Relaxed point defects in Hg2ZnSe3 (Cc)

Each is one defect in a periodic cell, named by the atoms that it adds and removes. Nearby atoms may have rearranged, and its site needn't be the most stable one. Unless it was free, the lattice is the bulk crystal's, which may come from another functional.

One interstitial Fe atom (FeHg16Se24Zn8, charge +2, atomic moments summing to 3.7 μB), loosely relaxed in r2SCAN+rVV10:
49
Lattice="-6.0222 6.3553 6.8754 -6.0222 -6.3553 6.8754 8.5578 6.3553 6.8797" pbc="T T T"
Se 0.157 1.018 2.654
Hg -1.244 -1.077 3.42
Se -4.929 0.929 5.925
Se -4.98 -2.975 6.114
Se -1.078 -1.113 6.094
Se -1.216 3.344 6.12
Se -4.707 5.265 6.084
Se 2.569 5.395 6.061
Hg -2.442 0.993 6.733
Hg 1.531 3.12 6.719
Hg -6.019 3.135 6.876
Zn -2.431 5.392 6.859
Zn 4.853 5.396 6.896
Fe -1.142 3.283 8.576
Se 4.84 5.53 9.345
Se -6.031 -0.824 9.394
Se -2.337 5.39 9.362
Se -2.403 -3.396 9.502
Se -2.284 1.175 9.517
Se -6.162 3.011 9.527
Se 1.186 2.992 9.488
Se 1.402 7.525 9.522
Hg -7.123 -3.112 9.977
Hg -3.537 -1.183 10.281
Zn -7.312 1.026 10.359
Zn 0.03 0.991 10.392
Hg 3.975 3.317 10.405
Hg 0.322 5.36 10.415
Zn -3.584 7.387 10.364
Zn 3.679 7.408 10.361
Hg -3.75 3.28 10.472
Se -7.281 0.93 12.798
Se 0.049 0.922 12.82
Se -3.571 7.192 12.796
Se 0.18 5.277 13.033
Se 0.001 9.77 13
Se -3.602 3.397 13.066
Hg 2.562 1.053 13.712
Hg -4.823 1.16 13.737
Hg -8.47 3.104 13.714
Hg -1.057 7.493 13.706
Hg -1.057 3.076 13.812
Zn -4.829 5.363 13.821
Zn 2.474 5.395 13.822
Se -4.82 5.486 16.253
Se -1.035 7.447 16.39
Se -1.153 3.038 16.477
Hg -5.926 3.311 17.24
Hg -2.328 5.297 17.166

One interstitial Fe atom (FeHg16Se24Zn8, charge +4, atomic moments summing to 3.7 μB), loosely relaxed in r2SCAN+rVV10:
49
Lattice="-6.0222 6.3553 6.8754 -6.0222 -6.3553 6.8754 8.5578 6.3553 6.8797" pbc="T T T"
Se 0.169 0.992 2.612
Hg -1.245 -1.084 3.397
Se -4.952 0.923 5.878
Se -4.707 5.237 6.044
Se 2.58 5.41 6.046
Se -4.985 -3.008 6.08
Se -1.064 -1.153 6.063
Se -1.209 3.279 6.143
Hg -2.485 0.905 6.683
Hg 1.552 3.115 6.652
Zn -2.427 5.349 6.805
Zn 4.892 5.369 6.842
Fe -1.166 3.197 8.589
Se -6.057 -0.844 9.346
Se -2.327 5.291 9.319
Se 4.85 5.514 9.293
Se 1.137 3.043 9.418
Se -2.361 -3.409 9.471
Se -2.273 1.192 9.47
Se -6.19 2.996 9.483
Se 1.413 7.512 9.455
Hg -7.134 -3.15 9.933
Hg -3.69 -1.358 10.345
Zn -7.325 1.009 10.324
Zn 0.061 0.991 10.343
Zn -3.583 7.407 10.332
Zn 3.693 7.39 10.311
Hg 4.032 3.313 10.392
Hg -3.811 3.256 10.461
Hg 0.291 5.431 10.452
Se -7.312 0.914 12.765
Se 0.061 0.906 12.766
Se -3.572 7.173 12.754
Se -3.594 3.369 13.035
Se 0.169 5.251 13.034
Se 0.001 9.727 12.956
Hg 2.565 1.018 13.67
Hg -4.87 1.167 13.667
Hg -8.489 3.093 13.687
Hg -1.076 7.472 13.675
Hg 2.536 9.485 13.718
Hg -1.055 3.028 13.773
Zn -4.812 5.338 13.781
Zn 2.484 5.372 13.762
Se -4.809 5.479 16.212
Se -1.159 3.028 16.431
Se -1.047 7.436 16.352
Hg -2.314 5.285 17.13
Hg -5.863 3.297 17.208

One interstitial Fe atom (FeHg16Se24Zn8, atomic moments summing to 2.2 μB), loosely relaxed in r2SCAN+rVV10:
49
Lattice="-6.0222 6.3553 6.8754 -6.0222 -6.3553 6.8754 8.5578 6.3553 6.8797" pbc="T T T"
Se 0.087 1.041 2.676
Hg -1.183 -1.121 3.458
Hg -1.228 3.186 3.464
Se -4.879 0.9 5.892
Se -4.884 -3.017 6.135
Se -1.069 -1.201 6.125
Se -1.39 3.279 6.127
Se -4.817 5.236 6.094
Se 2.514 5.304 6.199
Zn -6.013 -0.993 6.907
Hg -2.399 0.931 6.885
Zn -2.544 5.304 6.873
Hg 1.102 3.153 6.981
Zn 4.861 5.299 6.974
Fe 0.647 6.214 7.436
Se -2.427 5.528 9.315
Se -6.126 -0.973 9.358
Se 4.863 5.396 9.399
Se 1.37 7.352 9.45
Se -2.496 -3.355 9.566
Se -2.303 0.992 9.572
Se 1.179 2.914 9.626
Se -6.114 2.953 9.557
Hg -3.545 3.252 10.037
Zn 3.675 7.302 10.315
Hg -3.683 -1.143 10.366
Zn -7.223 0.941 10.375
Zn -0.006 0.92 10.372
Hg 3.737 3.203 10.363
Hg 0.041 5.184 10.352
Zn -3.647 7.382 10.381
Se -3.233 3.993 12.702
Se -7.175 0.746 12.844
Se 0.012 0.827 12.819
Se -3.669 7.427 12.841
Se 0.254 5.353 12.987
Se -0.03 9.693 12.953
Hg -4.191 1.842 13.385
Hg 2.534 1.085 13.75
Hg -8.375 2.948 13.785
Hg -0.829 3.095 13.81
Zn -4.83 5.497 13.801
Hg -1.166 7.45 13.783
Hg 2.481 9.388 13.762
Se -4.822 5.401 16.238
Se -1.239 2.975 16.411
Se -0.972 7.411 16.461
Hg -5.979 3.188 17.162
Hg -2.317 5.272 17.168

One interstitial Fe atom (FeHg16Se24Zn8, charge +1, atomic moments summing to 2.9 μB), loosely relaxed in r2SCAN+rVV10:
49
Lattice="-6.0222 6.3553 6.8754 -6.0222 -6.3553 6.8754 8.5578 6.3553 6.8797" pbc="T T T"
Se 0.126 1.066 2.676
Hg -1.211 -1.077 3.411
Se -4.915 0.9 5.914
Se -4.787 5.262 6.022
Se 2.599 5.391 5.974
Se -4.931 -2.981 6.137
Se -1.101 -1.124 6.085
Se -1.155 3.362 6.205
Hg -2.392 1.069 6.69
Hg 1.635 3.108 6.686
Zn -2.513 5.338 6.8
Hg -5.996 -5.282 6.875
Zn 4.86 5.412 6.873
Fe -0.964 3.599 8.823
Se -2.572 5.38 9.269
Se 4.862 5.546 9.325
Se -6.056 -0.848 9.38
Se 1.344 2.906 9.408
Se -2.457 -3.367 9.528
Se -2.219 1.287 9.471
Se -6.197 2.983 9.513
Se 1.393 7.499 9.56
Hg -3.472 -0.998 10.12
Hg -7.107 -3.075 10.286
Zn -7.334 0.995 10.344
Zn 0.07 1.018 10.347
Zn 3.69 7.424 10.349
Hg 3.94 3.374 10.42
Hg 0.236 5.319 10.399
Zn -3.601 7.383 10.359
Hg -3.789 3.256 10.499
Se -7.289 0.873 12.789
Se 0.065 0.933 12.785
Se -3.552 7.137 12.778
Se 0.182 5.272 13.026
Se -0.012 9.752 13.011
Se -3.634 3.333 13.089
Hg -8.406 3.055 13.748
Hg 2.545 9.455 13.742
Hg -4.83 1.059 13.787
Hg -1.067 3.074 13.806
Zn -4.85 5.328 13.796
Zn 2.471 5.37 13.816
Hg -1.052 7.471 13.771
Se -4.869 5.438 16.231
Se -1.072 7.448 16.432
Se -1.118 3.036 16.467
Hg -2.375 5.255 17.104
Hg -5.975 3.275 17.249

One interstitial Fe atom (FeHg16Se24Zn8, charge +3, atomic moments summing to 4.5 μB), relaxed in r2SCAN+rVV10:
49
Lattice="-6.0222 6.3553 6.8754 -6.0222 -6.3553 6.8754 8.5578 6.3553 6.8797" pbc="T T T"
Se 0.169 1.012 2.636
Hg -1.233 -1.075 3.424
Se -4.937 0.936 5.914
Se -4.984 -2.972 6.092
Se -1.072 -1.123 6.092
Se -4.705 5.255 6.091
Se 2.59 5.439 6.063
Se -1.192 3.321 6.181
Hg 1.586 3.134 6.646
Hg -2.462 0.961 6.703
Zn -2.437 5.372 6.858
Zn 4.892 5.392 6.884
Fe -1.156 3.229 8.626
Se 4.856 5.546 9.329
Se -6.054 -0.817 9.374
Se 1.147 3.048 9.434
Se -2.32 5.313 9.367
Se -2.375 -3.387 9.495
Se -2.264 1.228 9.506
Se -6.183 3 9.521
Se 1.405 7.531 9.509
Hg -7.122 -3.126 9.962
Hg -3.666 -1.298 10.346
Zn -7.333 1.026 10.371
Zn 0.064 1.008 10.384
Hg 4.054 3.333 10.408
Zn -3.593 7.429 10.364
Zn 3.682 7.41 10.352
Hg -3.82 3.287 10.526
Hg 0.313 5.415 10.484
Se -7.304 0.921 12.804
Se 0.066 0.927 12.803
Se -3.558 7.182 12.783
Se 0.007 9.763 12.986
Se -3.595 3.395 13.095
Se 0.164 5.269 13.066
Hg 2.578 1.056 13.692
Hg -4.867 1.181 13.733
Hg -8.484 3.107 13.71
Hg -1.053 7.506 13.708
Hg -1.058 3.046 13.828
Zn -4.832 5.367 13.821
Zn 2.473 5.395 13.791
Hg 2.534 9.489 13.752
Se -4.806 5.502 16.245
Se -1.046 7.446 16.384
Se -1.147 3.045 16.487
Hg -5.892 3.326 17.239
Hg -2.325 5.298 17.182
